Relaxed surfaces of MnCuZr4 (I422)

Miller indices refer to the conventional cell with roughly a = 6.6 Å, c = 5.4 Å. A slab's termination, or an adsorbate's site, needn't be the most stable one. Unless it was free, the lattice is the bulk crystal's, which may come from another functional.

A (100) slab (6 Cu, 6 Mn and 24 Zr atoms), relaxed in RPBE:
36
Lattice="5.2862 0 0 0 13.4106 0 0 0 25.0562" pbc="T T F"
Mn 2.638 9.933 7.556
Cu 5.28 9.927 7.67
Zr 4.046 5.398 8.814
Zr 1.284 7.567 8.764
Zr 4.005 12.277 8.792
Zr 1.25 1.017 8.85
Zr 3.968 8.841 9.878
Zr 1.317 10.982 9.886
Zr 3.975 2.13 10.006
Zr 1.32 4.287 9.989
Mn 5.279 6.573 10.609
Mn 0.009 13.244 10.663
Cu 2.657 6.554 10.815
Cu 2.631 13.262 10.854
Zr 1.327 2.137 11.995
Zr 3.969 4.277 11.978
Zr 1.322 8.795 11.975
Zr 3.949 11.002 11.999
Zr 3.967 0.95 13.082
Zr 1.326 5.466 13.075
Zr 3.969 7.608 13.061
Zr 1.305 12.155 13.059
Cu 0.014 3.191 14.241
Cu 5.273 9.892 14.203
Mn 2.637 3.171 14.447
Mn 2.651 9.908 14.393
Zr 1.331 7.613 15.05
Zr 3.962 5.457 15.066
Zr 1.326 0.906 15.179
Zr 3.958 12.171 15.17
Zr 1.402 4.35 16.241
Zr 3.893 8.724 16.207
Zr 3.927 2.18 16.294
Zr 1.361 10.876 16.264
Cu 2.637 13.227 17.386
Mn 5.28 13.222 17.499

A (100) slab with O added as an adsorbate (12 Cu, 12 Mn, 1 O and 48 Zr atoms), relaxed in RPBE with the first 36 atoms held:
73
Lattice="10.5724 0 0 0 13.4106 0 0 0 25.0562" pbc="T T F"
Mn 2.638 9.933 6.306
Mn 7.924 9.933 6.306
Cu 5.28 9.927 6.42
Cu 10.566 9.927 6.42
Zr 1.284 7.567 7.514
Zr 6.57 7.567 7.514
Zr 4.005 12.277 7.542
Zr 9.291 12.277 7.542
Zr 1.25 1.017 7.6
Zr 6.536 1.017 7.6
Zr 4.046 5.398 7.564
Zr 9.333 5.398 7.564
Zr 3.968 8.841 8.628
Zr 9.254 8.841 8.628
Zr 1.317 10.982 8.636
Zr 6.603 10.982 8.636
Zr 1.32 4.287 8.739
Zr 6.606 4.287 8.739
Zr 3.975 2.13 8.756
Zr 9.261 2.13 8.756
Mn 5.279 6.573 9.359
Mn 10.565 6.573 9.359
Mn 0.009 13.244 9.413
Mn 5.295 13.244 9.413
Cu 2.657 6.554 9.565
Cu 7.943 6.554 9.565
Cu 2.631 13.262 9.604
Cu 7.917 13.262 9.604
Zr 1.327 2.137 10.745
Zr 6.614 2.137 10.745
Zr 3.969 4.277 10.728
Zr 9.256 4.277 10.728
Zr 1.322 8.795 10.725
Zr 6.608 8.795 10.725
Zr 3.949 11.002 10.749
Zr 9.235 11.002 10.749
Zr 3.953 0.936 11.846
Zr 9.262 0.969 11.843
Zr 1.309 5.429 11.788
Zr 6.623 5.477 11.807
Zr 9.247 7.605 11.794
Zr 3.985 7.668 11.774
Zr 6.581 12.129 11.818
Zr 1.318 12.175 11.823
Cu 10.562 9.889 12.944
Cu 0.042 3.22 13.037
Cu 5.298 3.201 12.978
Cu 5.245 9.873 13.005
Mn 7.929 9.941 13.145
Mn 7.926 3.143 13.193
Mn 2.624 3.341 13.24
Mn 2.666 9.737 13.198
Zr 9.263 5.446 13.799
Zr 4.011 5.528 13.827
Zr 1.275 7.56 13.82
Zr 6.595 7.634 13.786
Zr 1.347 0.933 13.929
Zr 6.589 0.905 13.933
Zr 3.945 12.163 13.921
Zr 9.268 12.174 13.925
Zr 9.157 8.775 14.944
Zr 3.923 2.207 15.018
Zr 6.702 4.315 14.974
Zr 1.369 10.87 14.988
Zr 6.63 10.882 15.028
Zr 9.224 2.191 15.053
Zr 1.493 4.551 15.085
Zr 3.801 8.546 15.063
O 2.644 6.549 15.194
Cu 2.641 13.239 16.139
Cu 7.928 13.233 16.121
Mn 0.007 13.222 16.242
Mn 5.277 13.244 16.249

A (100) slab (12 Cu, 12 Mn and 48 Zr atoms), relaxed in RPBE with the first 36 atoms held:
72
Lattice="10.5724 0 0 0 13.4106 0 0 0 25.0562" pbc="T T F"
Mn 2.638 9.933 6.306
Mn 7.924 9.933 6.306
Cu 5.28 9.927 6.42
Cu 10.566 9.927 6.42
Zr 1.284 7.567 7.514
Zr 6.57 7.567 7.514
Zr 4.005 12.277 7.542
Zr 9.291 12.277 7.542
Zr 1.25 1.017 7.6
Zr 6.536 1.017 7.6
Zr 4.046 5.398 7.564
Zr 9.333 5.398 7.564
Zr 3.968 8.841 8.628
Zr 9.254 8.841 8.628
Zr 1.317 10.982 8.636
Zr 6.603 10.982 8.636
Zr 1.32 4.287 8.739
Zr 6.606 4.287 8.739
Zr 3.975 2.13 8.756
Zr 9.261 2.13 8.756
Mn 5.279 6.573 9.359
Mn 10.565 6.573 9.359
Mn 0.009 13.244 9.413
Mn 5.295 13.244 9.413
Cu 2.657 6.554 9.565
Cu 7.943 6.554 9.565
Cu 2.631 13.262 9.604
Cu 7.917 13.262 9.604
Zr 1.327 2.137 10.745
Zr 6.614 2.137 10.745
Zr 3.969 4.277 10.728
Zr 9.256 4.277 10.728
Zr 1.322 8.795 10.725
Zr 6.608 8.795 10.725
Zr 3.949 11.002 10.749
Zr 9.235 11.002 10.749
Zr 9.254 0.946 11.832
Zr 3.967 0.95 11.83
Zr 1.324 5.471 11.825
Zr 6.612 5.467 11.824
Zr 3.97 7.611 11.81
Zr 9.255 7.612 11.809
Zr 1.306 12.15 11.81
Zr 6.593 12.155 11.81
Cu 0.013 3.192 12.992
Cu 5.299 3.194 12.988
Cu 5.275 9.896 12.959
Cu 10.56 9.892 12.953
Mn 2.656 9.915 13.148
Mn 7.939 9.904 13.144
Mn 2.632 3.177 13.197
Mn 7.92 3.183 13.191
Zr 3.96 5.461 13.814
Zr 9.251 5.459 13.814
Zr 1.334 7.621 13.802
Zr 6.61 7.62 13.803
Zr 1.328 0.904 13.926
Zr 6.615 0.912 13.927
Zr 3.959 12.175 13.921
Zr 9.245 12.17 13.918
Zr 3.923 2.186 15.041
Zr 9.218 2.174 15.041
Zr 6.69 4.348 14.988
Zr 1.4 4.357 14.994
Zr 3.889 8.729 14.965
Zr 9.177 8.728 14.958
Zr 1.362 10.877 15.015
Zr 6.645 10.883 15.019
Cu 2.641 13.23 16.135
Cu 7.929 13.23 16.137
Mn 5.29 13.244 16.248
Mn 10.569 13.213 16.251
